Relaxed surfaces of CaDy2O4 (Fd-3m)

Miller indices refer to the conventional cell with roughly a = 9.5 Å. A slab's termination, or an adsorbate's site, needn't be the most stable one. Unless it was free, the lattice is the bulk crystal's, which may come from another functional.

A (100) slab (12 Ca, 24 Dy and 48 O atoms), relaxed in r2SCAN+rVV10 with the first 30 atoms held:
84
Lattice="6.7677 0 0 0 13.5354 0 0 0 29.6965" pbc="T T F"
Ca 3.384 1.692 12.455
Ca 3.384 8.46 12.455
O 0 3.557 13.53
O 0 6.595 13.53
O 0 10.324 13.53
O 0 13.363 13.53
Dy 1.692 5.076 13.652
Dy 5.076 5.076 13.652
Dy 1.692 11.843 13.652
Dy 5.076 11.843 13.652
O 3.384 3.557 13.774
O 3.384 6.595 13.774
O 3.384 10.324 13.774
O 3.384 13.363 13.774
Ca 0 1.692 14.848
Ca 0 8.46 14.848
O 1.865 5.076 15.922
O 4.903 5.076 15.922
O 1.865 11.843 15.922
O 4.903 11.843 15.922
Dy 3.384 0 16.045
Dy 3.384 3.384 16.045
Dy 3.384 6.768 16.045
Dy 3.384 10.152 16.045
O 1.865 1.692 16.167
O 4.903 1.692 16.167
O 1.865 8.46 16.167
O 4.903 8.46 16.167
Ca 0 5.076 17.241
Ca 0 11.843 17.241
Ca 1.286 11.844 8.515
O 3.146 0.026 8.796
O 3.147 10.126 8.795
O 3.403 3.049 8.929
O 3.404 7.103 8.929
O 0.028 0.077 9.014
Dy 4.98 1.566 8.962
Dy 1.704 1.744 8.982
O 6.657 2.956 9.041
O 6.658 7.196 9.04
Dy 1.705 8.408 8.982
Dy 4.981 8.586 8.96
O 0.028 10.075 9.013
Ca 3.383 5.076 9.929
Ca 3.643 11.843 10.158
O 5.21 1.586 11.126
O 5.21 8.566 11.125
O 1.513 1.717 11.159
Dy 6.711 3.416 11.195
Dy 6.711 6.736 11.195
O 1.513 8.435 11.159
Dy 0.049 0.017 11.291
O 1.468 5.076 11.348
Dy 0.049 10.135 11.29
O 1.578 11.843 11.279
O 5.202 5.076 11.386
O 5.368 11.844 11.458
O 3.384 3.26 18.299
O 3.384 6.892 18.299
O 3.384 0.307 18.373
Dy 1.695 1.756 18.415
Dy 5.073 1.756 18.415
Dy 1.695 8.395 18.414
Dy 5.072 8.396 18.414
O 3.383 9.845 18.373
O 0 0.183 18.51
O 0 9.968 18.509
O 0 3.254 18.615
O -0.001 6.897 18.615
Ca 3.384 5.076 19.766
Dy 0 10.243 20.649
Dy 0 13.444 20.65
O 1.506 1.524 20.657
O 5.262 1.524 20.657
O 1.506 8.627 20.656
O 5.261 8.627 20.656
Ca 3.384 10.194 20.659
Ca 3.384 13.493 20.659
Dy 0 3.427 20.781
Dy -0.001 6.724 20.78
O 1.409 5.076 20.85
O 5.359 5.075 20.851
O 1.624 11.843 20.918
O 5.143 11.843 20.918

A (310) slab (14 Ca, 28 Dy and 56 O atoms), relaxed in r2SCAN+rVV10:
98
Lattice="9.571 0 0 0 15.133 0 0 0 26.0877" pbc="T T F"
O 7.088 3.066 7.901
O 2.754 3.308 8.032
Dy 4.888 3.254 8.009
O 9.166 14.147 8.33
O 5.072 5.32 8.48
Ca 8.464 1.283 8.615
Dy 7.411 5.111 8.619
Dy 7.333 13.162 8.568
O 5.119 13.022 8.657
Ca 2.465 5.375 8.815
O 0.064 5.461 8.814
O 2.354 7.697 9.168
O 7.331 7.281 9.323
Ca 4.903 7.524 9.4
Dy 0.037 7.631 9.375
O 6.867 15.084 9.443
O 2.506 0.119 9.451
Dy 4.62 14.992 9.474
O 4.674 2.142 9.834
Dy 2.331 2.219 9.885
O 0.198 9.722 9.942
Ca 1.123 13.663 9.91
O 0.085 2.365 10.215
Dy 2.369 9.738 10.158
O 4.645 9.729 10.223
O 7.225 12.306 10.536
Dy 4.866 11.948 10.596
O 7.379 4.689 10.732
O 2.614 11.895 10.752
O 2.258 4.33 10.868
Dy 0.069 4.526 10.921
O 9.535 6.811 11.382
O 4.904 14.166 11.431
Ca 6.008 3.005 11.497
Ca 8.439 10.601 11.481
Dy 7.284 6.847 11.555
O 5.063 7.02 11.626
Dy 7.174 14.368 11.577
O 9.431 14.46 11.691
O 2.293 1.653 12.206
Dy 0.048 1.492 12.297
O 2.577 9.269 12.256
O 7.307 1.354 12.357
O 7.144 8.959 12.403
Dy 4.854 9.122 12.431
O 4.782 11.321 12.829
Ca 3.565 0 13.044
O 0.211 3.679 12.976
Dy 2.512 3.683 13.034
Ca 1.33 7.567 13.044
O 0.211 11.454 13.112
Dy 2.512 11.45 13.054
O 4.782 3.812 13.259
Dy 4.854 6.011 13.656
O 7.144 6.174 13.685
O 7.307 13.779 13.731
O 2.577 5.864 13.832
Dy 0.048 13.641 13.79
O 2.293 13.48 13.882
O 9.431 0.673 14.396
Dy 7.174 0.765 14.51
O 5.063 8.113 14.462
Dy 7.284 8.286 14.533
Ca 8.439 4.532 14.607
Ca 6.008 12.128 14.59
O 4.904 0.967 14.656
O 9.535 8.322 14.705
Dy 0.069 10.607 15.167
O 2.258 10.803 15.22
O 2.614 3.238 15.336
O 7.379 10.444 15.356
Dy 4.866 3.185 15.492
O 7.225 2.827 15.551
Dy 2.369 5.395 15.93
O 4.645 5.404 15.865
O 0.085 12.768 15.873
O 0.198 5.411 16.145
Ca 1.123 1.47 16.178
Dy 2.331 12.914 16.203
O 4.674 12.991 16.253
O 6.867 0.049 16.645
Dy 4.62 0.141 16.614
O 2.506 15.014 16.637
Dy 0.037 7.502 16.713
Ca 4.903 7.61 16.688
O 7.331 7.852 16.764
O 2.354 7.436 16.92
O 0.064 9.672 17.273
Ca 2.465 9.758 17.272
O 5.119 2.111 17.431
Dy 7.333 1.971 17.52
Dy 7.411 10.022 17.469
Ca 8.464 13.85 17.473
O 5.072 9.813 17.607
O 9.166 0.986 17.757
O 2.754 11.825 18.056
Dy 4.888 11.879 18.079
O 7.088 12.067 18.187

A (311) slab (16 Ca, 32 Dy and 64 O atoms), relaxed in r2SCAN+rVV10:
112
Lattice="11.722 0 0 3.9073 12.9592 0 0 0 26.883" pbc="T T F"
Dy 7.024 6.714 7.718
O 7.841 4.977 8.352
O 8.669 7.703 8.352
O 8.073 1.434 8.465
O 2.929 7.992 8.546
O 10.825 10.527 8.467
O 2.032 4.681 8.622
O 0.983 1.446 8.676
O 3.997 11.195 8.804
Ca 10.407 1.924 8.869
Ca 12.465 8.843 8.869
Dy 2.768 2.624 9.127
Dy 3.636 6.006 9.117
Dy 4.631 9.203 9.165
Dy 11.829 12.335 9.185
Dy 5.766 12.473 9.189
Dy 9.683 5.911 9.252
O 5.705 7.106 9.28
Ca 6.955 3.104 9.385
Ca 8.99 9.739 9.405
O 3.702 0.686 9.644
O 4.659 3.959 9.712
O 6.657 10.315 9.714
O 10.636 4.016 9.943
O 11.528 6.952 9.938
O 12.913 10.481 10.247
O 9.837 0.338 10.258
Dy 12.62 4.992 10.484
Dy 14.742 11.483 10.822
O 2.045 3.14 11.122
O 2.89 6.036 11.126
O 8.964 6.138 11.244
O 4.144 9.456 11.232
O 5.058 12.44 11.24
O 10.954 12.592 11.191
Ca 4.847 0.312 11.532
O 7.936 2.922 11.483
Ca 6.793 6.791 11.51
O 9.908 9.361 11.518
Dy 3.941 4.124 11.87
Dy 6.05 10.534 11.893
Dy 8.77 0.875 12.105
Dy 9.762 4.108 12.073
Dy 10.773 7.364 12.072
Dy 11.729 10.611 12.099
Ca 0.915 1.499 12.234
Ca 2.883 7.957 12.39
O 11.633 5.318 12.525
O 4.894 2.275 12.722
O 5.74 5.214 12.747
O 6.907 8.644 12.807
O 7.83 11.571 12.776
O 13.547 11.818 12.758
O 10.495 2.159 12.864
O 12.475 8.581 12.864
Dy 6.797 3.284 13.392
Dy 8.833 9.675 13.491
O 3.154 4.378 14.019
O 5.134 10.8 14.019
O 2.082 1.141 14.125
O 7.8 1.389 14.107
O 8.723 4.316 14.076
O 9.889 7.745 14.136
O 10.736 10.685 14.161
O 3.997 7.641 14.358
Ca 12.747 5.003 14.493
Ca 14.714 11.46 14.649
Dy 3.9 2.348 14.784
Dy 4.856 5.596 14.811
Dy 5.868 8.851 14.81
Dy 6.859 12.085 14.778
Dy 9.579 2.425 14.99
Dy 11.689 8.836 15.013
O 5.721 3.598 15.365
Ca 8.837 6.168 15.373
O 7.694 10.037 15.4
Ca 10.783 12.648 15.351
O 10.572 0.519 15.643
O 6.665 6.821 15.64
O 4.676 0.367 15.692
O 11.485 3.504 15.651
O 12.739 6.923 15.757
O 13.584 9.82 15.761
Dy 0.888 1.476 16.061
Dy 3.009 7.967 16.399
O 2.717 2.478 16.636
O 5.792 12.621 16.625
O 4.101 6.007 16.946
O 4.993 8.943 16.94
O 8.972 2.644 17.169
O 10.97 9 17.171
O 11.927 12.274 17.239
Ca 6.639 3.221 17.478
Ca 8.674 9.856 17.499
O 9.924 5.854 17.603
Dy 5.946 7.049 17.631
Dy 9.863 0.486 17.694
Dy 3.8 0.624 17.698
Dy 10.998 3.757 17.718
Dy 11.993 6.954 17.766
Dy 12.862 10.335 17.756
Ca 3.164 4.116 18.014
Ca 5.223 11.035 18.014
O 11.632 1.764 18.079
O 14.646 11.513 18.207
O 12.7 4.968 18.337
O 13.597 8.279 18.261
O 4.804 2.432 18.416
O 7.557 11.525 18.418
O 6.96 5.257 18.531
O 7.788 7.982 18.531
Dy 8.605 6.245 19.165

A (211) slab (12 Ca, 24 Dy and 48 O atoms), relaxed in r2SCAN+rVV10 with the first 34 atoms held:
84
Lattice="6.7677 0 0 0 16.5774 0 0 0 27.062" pbc="T T F"
Dy 5.076 0 11.577
O 5.076 3.933 11.577
Ca 5.076 6.217 11.577
Dy 1.692 8.289 11.577
Ca 5.076 10.361 11.577
O 5.076 12.645 11.577
O 1.692 12.504 11.777
O 3.557 1.452 12.454
O 6.595 1.452 12.454
Dy 0 13.815 12.554
Dy 3.384 13.815 12.554
O 0.173 9.6 12.654
O 3.211 9.6 12.654
O 5.076 15.125 13.331
Ca 1.692 0.691 13.531
Dy 5.076 2.763 13.531
Ca 1.692 4.835 13.531
O 1.692 7.119 13.531
Dy 1.692 11.052 13.531
O 1.692 14.984 13.531
O 5.076 6.978 13.731
O 0.173 12.504 14.408
O 3.211 12.504 14.408
Dy 0 8.289 14.508
Dy 3.384 8.289 14.508
O 3.557 4.074 14.608
O 6.595 4.074 14.608
O 1.692 9.6 15.285
O 5.076 1.593 15.485
Dy 5.076 5.526 15.485
O 5.076 9.458 15.485
Ca 5.076 11.742 15.485
Dy 1.692 13.815 15.485
Ca 5.076 15.887 15.485
Dy 1.692 2.737 7.78
O 5.076 7.108 7.8
O 1.692 7.035 7.985
Ca 5.076 5.028 8.118
O 0.232 3.986 8.548
O 3.152 3.986 8.548
Dy 3.429 8.258 8.708
Dy 6.723 8.258 8.708
O 0.193 13.123 8.831
O 3.191 13.123 8.831
O 1.692 1.664 9.453
Ca 1.692 14.73 9.505
Dy 1.692 5.542 9.574
O 1.692 9.406 9.621
O 5.076 9.398 9.586
Ca 1.692 11.734 9.557
Dy 5.076 13.683 9.636
O 5.076 1.568 9.896
O 0.161 6.916 10.457
O 3.223 6.916 10.457
Dy 3.391 2.677 10.657
Dy 6.76 2.677 10.657
O 3.571 15.157 10.79
O 6.581 15.157 10.79
O 1.692 4.096 11.314
O 1.692 1.389 15.712
O 3.56 7.083 16.411
O 6.592 7.083 16.411
Dy 3.399 2.76 16.586
Dy 6.752 2.76 16.586
O 0.126 14.998 16.565
O 3.258 14.998 16.565
O 5.076 4.135 17.133
O 1.692 4.018 17.179
Ca 1.692 6.071 17.174
Dy 5.076 8.355 17.356
Ca 1.692 10.326 17.438
Dy 1.692 0.111 17.546
O 1.692 12.556 17.539
O 5.076 12.332 17.818
O 3.395 1.22 18.182
O 6.756 1.22 18.182
Dy 0.006 13.931 18.366
Dy 3.378 13.931 18.366
O 3.627 9.663 18.526
O 6.525 9.663 18.526
O 1.692 14.985 19.132
Ca 5.076 0.501 19.26
Dy 5.076 10.874 19.279
O 5.076 14.812 19.394

A (111) slab (8 Ca, 16 Dy and 32 O atoms), relaxed in r2SCAN+rVV10 with the first 22 atoms held:
56
Lattice="6.7677 0 0 0 11.722 0 0 0 26.3916" pbc="T T F"
O 5.076 2.93 11.603
O 1.692 8.791 11.603
O 0.173 0.1 11.744
O 3.211 0.1 11.744
O 1.692 2.731 11.744
O 3.557 5.961 11.744
O 6.595 5.961 11.744
O 5.076 8.592 11.744
Ca 1.692 4.884 12.505
Ca 5.076 10.745 12.505
Dy 1.692 0.977 13.196
Dy 5.076 6.838 13.196
Ca 5.076 2.93 13.887
Ca 1.692 8.791 13.887
O 0.173 1.854 14.648
O 3.211 1.854 14.648
O 5.076 5.084 14.648
O 3.557 7.715 14.648
O 6.595 7.715 14.648
O 1.692 10.945 14.648
O 1.692 4.884 14.789
O 5.076 10.745 14.789
Dy 5.076 2.965 7.82
Ca 5.076 10.71 8.564
O 5.076 1.257 8.939
O 3.621 3.756 8.988
O 6.53 3.756 8.988
Ca 1.692 4.874 8.981
O 5.076 6.765 9.341
O 1.692 6.877 9.326
O 0.03 9.791 9.276
O 3.354 9.791 9.276
O 1.692 1.077 9.359
Dy 3.385 7.878 10.326
Dy 6.767 7.878 10.326
Dy 1.692 10.692 10.324
Dy 0.02 1.871 10.493
Dy 3.364 1.871 10.493
Dy 5.076 4.975 10.505
Dy 1.692 2.84 15.887
Dy 3.403 5.944 15.898
Dy 6.748 5.944 15.898
Dy 5.076 8.845 16.067
Dy 0.001 11.659 16.065
Dy 3.383 11.659 16.065
O 5.076 6.738 17.032
O 5.076 0.938 17.066
O 1.692 1.049 17.051
O 3.413 9.745 17.116
O 6.738 9.745 17.116
Ca 5.076 2.94 17.41
O 0.237 4.058 17.403
O 3.146 4.058 17.403
O 1.692 6.557 17.452
Ca 1.692 8.826 17.828
Dy 1.692 4.849 18.572

A (100) slab (20 Ca, 40 Dy and 80 O atoms), relaxed in r2SCAN+rVV10 with the first 54 atoms held:
140
Lattice="6.7677 0 0 0 13.5354 0 0 0 39.2674" pbc="T T F"
O 1.865 5.076 15.922
O 4.903 5.076 15.922
O 1.865 11.843 15.922
O 4.903 11.843 15.922
Dy 3.384 0 16.045
Dy 3.384 3.384 16.045
Dy 3.384 6.768 16.045
Dy 3.384 10.152 16.045
O 1.865 1.692 16.167
O 4.903 1.692 16.167
O 1.865 8.46 16.167
O 4.903 8.46 16.167
Ca 0 5.076 17.241
Ca 0 11.843 17.241
O 3.384 0.173 18.315
O 3.384 3.211 18.315
O 3.384 6.941 18.315
O 3.384 9.979 18.315
Dy 1.692 1.692 18.437
Dy 5.076 1.692 18.437
Dy 1.692 8.46 18.437
Dy 5.076 8.46 18.437
O 0 0.173 18.56
O 0 3.211 18.56
O 0 6.941 18.56
O 0 9.979 18.56
Ca 3.384 5.076 19.634
Ca 3.384 11.843 19.634
O 1.519 1.692 20.708
O 5.249 1.692 20.708
O 1.519 8.46 20.708
O 5.249 8.46 20.708
Dy 0 0 20.83
Dy 0 3.384 20.83
Dy 0 6.768 20.83
Dy 0 10.152 20.83
O 1.519 5.076 20.952
O 5.249 5.076 20.952
O 1.519 11.843 20.952
O 5.249 11.843 20.952
Ca 3.384 1.692 22.026
Ca 3.384 8.46 22.026
O 0 3.557 23.101
O 0 6.595 23.101
O 0 10.324 23.101
O 0 13.363 23.101
Dy 1.692 5.076 23.223
Dy 5.076 5.076 23.223
Dy 1.692 11.843 23.223
Dy 5.076 11.843 23.223
O 3.384 3.557 23.345
O 3.384 6.595 23.345
O 3.384 10.324 23.345
O 3.384 13.363 23.345
Ca 1.297 11.844 8.58
O 3.148 0.02 8.831
O 3.149 10.132 8.83
O 3.399 3.039 8.934
O 3.4 7.113 8.933
O 0.023 0.072 9.05
Dy 4.971 1.545 8.973
Dy 1.697 1.737 8.991
O 6.646 2.945 9.028
O 6.647 7.207 9.027
Dy 1.697 8.415 8.991
Dy 4.971 8.607 8.972
O 0.023 10.08 9.05
Ca 3.363 5.076 9.906
Ca 3.67 11.843 10.202
O 5.202 1.582 11.14
O 5.202 8.57 11.139
O 1.501 1.736 11.167
Dy 6.68 3.416 11.173
Dy 6.68 6.736 11.172
O 1.501 8.416 11.167
Dy 0.054 0.023 11.327
O 1.448 5.076 11.332
Dy 0.054 10.129 11.327
O 1.584 11.843 11.276
O 5.169 5.076 11.375
O 5.395 11.844 11.506
Ca 3.363 1.72 12.469
Ca 3.363 8.431 12.469
O 6.733 3.553 13.493
O 6.733 6.599 13.493
Dy 1.663 5.076 13.604
Dy 5.056 5.076 13.64
O 0.08 10.323 13.577
Dy 1.759 11.843 13.648
O 0.08 13.364 13.577
Dy 5.149 11.843 13.713
O 3.359 3.561 13.782
O 3.359 6.59 13.782
O 3.432 10.33 13.769
O 3.432 13.357 13.769
Ca 0.005 1.724 14.852
Ca 0.005 8.427 14.852
Ca 0 1.696 24.398
Ca 0 8.455 24.398
O 1.876 5.076 25.491
O 4.892 5.076 25.491
O 1.854 11.843 25.482
O 4.914 11.843 25.482
Dy 3.384 10.162 25.597
Dy 3.384 13.525 25.597
O 1.863 1.684 25.72
O 4.904 1.684 25.72
Dy 3.384 3.392 25.658
Dy 3.384 6.76 25.658
O 1.863 8.468 25.72
O 4.904 8.468 25.72
Ca 0 5.076 26.779
Ca 0 11.843 26.816
O 3.384 0.115 27.857
O 3.384 3.065 27.947
O 3.384 7.086 27.947
O 3.384 10.036 27.857
Dy 1.692 1.614 27.971
Dy 5.075 1.614 27.971
Dy 1.692 8.538 27.972
Dy 5.076 8.538 27.972
O 0 3.194 28.057
O 0 6.957 28.057
O 0 0.122 28.186
O 0 10.029 28.186
Ca 3.384 11.844 29.336
O 1.504 1.857 30.214
O 5.263 1.857 30.215
Ca 3.384 3.421 30.223
Dy 0 3.476 30.196
Dy 0 6.675 30.196
Ca 3.384 6.73 30.223
O 1.505 8.294 30.215
O 5.263 8.294 30.215
Dy 0 10.194 30.353
O 1.409 11.844 30.421
O 5.359 11.843 30.421
Dy -0.001 13.493 30.352
O 1.624 5.076 30.47
O 5.144 5.076 30.47
